Relaxed structures: P63/mmc Ti(10-10) on P63/mmc Mg(10-11)

4 cells of Ti(10-10) on 3 of Mg(10-11), with [2-423] along [1-10-1]; the film is strained by +1.6% and +0.7% in the plane and −0.9% along its normal. The learned potential PET-MAD placed the film on the substrate, for up to three pairs of terminations. DFT then relaxed up to 6 Å on each side of the interface, with the rest of the substrate held and the rest of the film rigid, and the same atoms of each slab alone.

The strained slab of P63/mmc Ti(10-10) alone (Ti40), relaxed in r2SCAN+rVV10:
40
Lattice="-4.7126 -5.9012 0 4.7126 -5.9012 0 0 0 24" pbc="T T F"
Ti 0.773 -9.302 6.686
Ti -3.939 -6.369 6.686
Ti 0.773 -6.369 6.687
Ti 0.773 -3.401 6.686
Ti -1.57 -7.835 7.466
Ti 3.142 -7.835 7.466
Ti -1.57 -4.885 7.471
Ti 3.143 -4.885 7.471
Ti 0.784 -10.787 9.066
Ti 0.784 -7.836 9.07
Ti 0.784 -4.886 9.066
Ti 0.784 -1.935 9.07
Ti -1.568 -9.309 9.894
Ti -1.568 -6.359 9.895
Ti 3.144 -6.359 9.895
Ti -1.568 -3.408 9.894
Ti 0.787 -9.313 11.591
Ti -3.926 -6.363 11.591
Ti 0.787 -6.363 11.591
Ti 0.787 -3.412 11.591
Ti -1.568 -7.832 12.408
Ti 3.145 -7.832 12.408
Ti -1.568 -4.882 12.408
Ti 3.145 -4.882 12.408
Ti 0.779 -10.792 14.112
Ti 0.779 -7.841 14.112
Ti 0.779 -4.891 14.112
Ti 0.779 -1.94 14.112
Ti -1.578 -9.311 14.896
Ti -1.578 -6.36 14.896
Ti 3.135 -6.36 14.896
Ti -1.578 -3.41 14.896
Ti 0.779 -9.33 16.484
Ti -3.933 -6.379 16.484
Ti 0.779 -6.379 16.484
Ti 0.779 -3.429 16.484
Ti -1.582 -7.845 17.25
Ti 3.131 -7.845 17.25
Ti -1.582 -4.895 17.25
Ti 3.131 -4.895 17.25
